Relaxed point defects in PaVO5 (Pnma)

Each is one defect in a periodic cell, named by the atoms that it adds and removes. Nearby atoms may have rearranged, and its site needn't be the most stable one. Unless it was free, the lattice is the bulk crystal's, which may come from another functional.

F in place of one O atom (FO39Pa8V8, atomic moments summing to 0.9 μB), loosely relaxed in r2SCAN:
56
Lattice="0 7.2457 -8.0346 0 7.2457 8.0346 8.1012 7.2457 0" pbc="T T T"
F 2.901 9.063 -6.771
O 4.979 11.234 -6.102
O 0.954 6.884 -5.947
Pa 0.821 9.06 -5.843
V 5.036 12.681 -5.153
O 6.482 12.683 -4.228
O 4.323 9.041 -4.15
O 3.704 12.71 -4.076
O 1.558 9.066 -3.901
V 3.042 9.054 -2.89
O 1.101 5.405 -2.548
O 1.1 12.701 -2.549
O 7.168 10.47 -2.053
Pa 7.172 12.678 -2.108
O 7.175 14.887 -2.086
O 7.181 17.716 -2.084
O 3.118 7.558 -2
O 3.122 10.554 -2.004
Pa 3.121 5.425 -1.925
Pa 3.12 12.687 -1.921
O 3.104 14.885 -1.914
O 5.188 12.696 -1.488
V 7.085 9.055 -1.094
V 7.134 16.301 -1.123
O 5.612 9.057 -0.215
O 5.697 16.303 -0.159
O 0.364 9.052 -0.042
O 7.761 12.694 0.048
O 7.764 19.932 0.05
O 0.274 1.804 0.056
O 2.436 5.428 0.198
O 2.437 12.688 0.202
V 0.995 5.43 1.124
V 0.997 12.692 1.128
O 2.921 9.06 1.426
O 4.983 6.849 1.911
Pa 4.943 9.056 1.901
O 4.978 11.264 1.916
O 4.996 14.122 1.918
Pa 5.07 16.301 1.94
O 0.939 3.99 2.081
O 0.958 6.848 2.088
Pa 0.953 9.059 2.109
O 0.948 11.27 2.085
O 6.879 9.055 2.633
O 7.059 16.304 2.624
V 5.039 12.683 2.879
O 6.483 12.678 3.807
O 4.355 9.046 4.045
O 3.705 12.67 3.955
O 1.593 9.054 4.234
V 3.044 9.052 5.148
Pa 7.173 12.68 5.928
O 7.16 14.889 5.977
O 3.114 10.469 6.112
O 5.187 12.656 6.545
